Relaxed point defects in La3CuSiSe7 (P63)

Each is one defect in a periodic cell, named by the atoms that it adds and removes. Nearby atoms may have rearranged, and its site needn't be the most stable one. Unless it was free, the lattice is the bulk crystal's, which may come from another functional.

Si in place of one Cu atom (Cu3La12Se28Si5, charge +3), relaxed in r2SCAN:
48
Lattice="5.3873 -9.3311 0 -5.3873 -9.3311 0 0 0 -12.2711" pbc="T T T"
Se 3.363 -8.551 -12.069
Se -3.705 -7.994 -12.073
Se 0.326 -2.141 -12.069
Si 5.376 -9.341 -11.265
Se 1.629 -13.794 -10.661
Se -1.977 -13.199 -10.68
Se 0.344 -10.355 -10.631
Se -0.004 -6.211 -10.573
Si -0.004 -12.45 -9.764
Se -0.402 -16.301 -9.151
Se 3.539 -10.848 -9.165
Se -3.144 -10.166 -9.137
La 2.178 -8.115 -9.133
La -2.741 -7.168 -9.138
La 0.559 -3.387 -9.15
Cu 5.386 -9.33 -8.934
Se -1.646 -4.876 -7.55
Se 0.002 -12.451 -7.526
Se -0.345 -8.319 -7.514
Se 1.984 -5.462 -7.545
Si -0.002 -6.216 -6.689
La -0.529 -15.312 -6.147
La 2.766 -11.464 -6.143
La -2.226 -10.537 -6.142
Se 3.172 -8.502 -6.093
Se -3.561 -7.833 -6.098
Se 0.386 -2.339 -6.108
Cu 0.001 -0.005 -6.067
Se 1.661 -13.769 -4.525
Se -1.977 -13.22 -4.531
Se 0.329 -10.34 -4.5
Se 0.001 -6.209 -4.445
Si 0.001 -12.445 -3.702
La 2.243 -8.118 -3.181
La -2.765 -7.212 -3.181
La 0.518 -3.338 -3.196
Se -0.375 -16.322 -2.973
Se 3.553 -10.819 -2.985
Se -3.182 -10.169 -2.979
Cu 5.384 -9.326 -3.003
Se 0.009 -12.449 -1.436
Se -0.32 -8.321 -1.387
Se 1.961 -5.443 -1.423
Se -1.656 -4.902 -1.422
Si -0.003 -6.218 -0.545
La -0.549 -15.188 -0.111
La 2.651 -11.557 -0.094
La -2.099 -10.598 -0.1

Si in place of one Cu atom (Cu3La12Se28Si5, charge +2, atomic moments summing to 0.7 μB), loosely relaxed in r2SCAN:
48
Lattice="5.3873 -9.3311 0 -5.3873 -9.3311 0 0 0 -12.2711" pbc="T T T"
Se -3.673 -7.952 -12.152
Se 3.32 -8.541 -12.15
Se 0.345 -2.186 -12.147
Si 5.381 -9.337 -11.323
Se 1.626 -13.795 -10.662
Se -1.98 -13.19 -10.678
Se 0.352 -10.357 -10.634
Se -0.003 -6.213 -10.557
Si -0.003 -12.449 -9.763
La -2.77 -7.19 -9.15
La 0.545 -3.351 -9.162
Se -0.405 -16.276 -9.105
Se 3.526 -10.861 -9.11
Se -3.128 -10.174 -9.094
La 2.216 -8.132 -9.145
Cu -0.002 -18.656 -9.004
Se 1.969 -5.461 -7.559
Se -1.641 -4.892 -7.562
Se 0 -12.453 -7.524
Se -0.337 -8.311 -7.53
Si -0.002 -6.219 -6.677
La -0.537 -15.32 -6.147
La 2.77 -11.467 -6.145
La -2.23 -10.536 -6.143
Se 3.167 -8.502 -6.073
Se -3.558 -7.833 -6.077
Se 0.385 -2.345 -6.082
Cu 0.001 -0.005 -6.068
Se 1.656 -13.77 -4.517
Se -1.975 -13.221 -4.524
Se 0.33 -10.343 -4.493
Se 0 -6.209 -4.428
Si 0 -12.445 -3.69
La 2.244 -8.128 -3.157
La -2.774 -7.211 -3.156
La 0.529 -3.332 -3.171
Se -0.383 -16.32 -2.973
Se 3.552 -10.826 -2.983
Se -3.175 -10.165 -2.975
Cu 5.383 -9.327 -3.002
Se 0.009 -12.447 -1.424
Se -0.321 -8.311 -1.394
Se 1.956 -5.447 -1.425
Se -1.648 -4.905 -1.427
Si -0.002 -6.218 -0.529
La -0.559 -15.202 -0.09
La 2.674 -11.553 -0.075
La -2.111 -10.579 -0.081
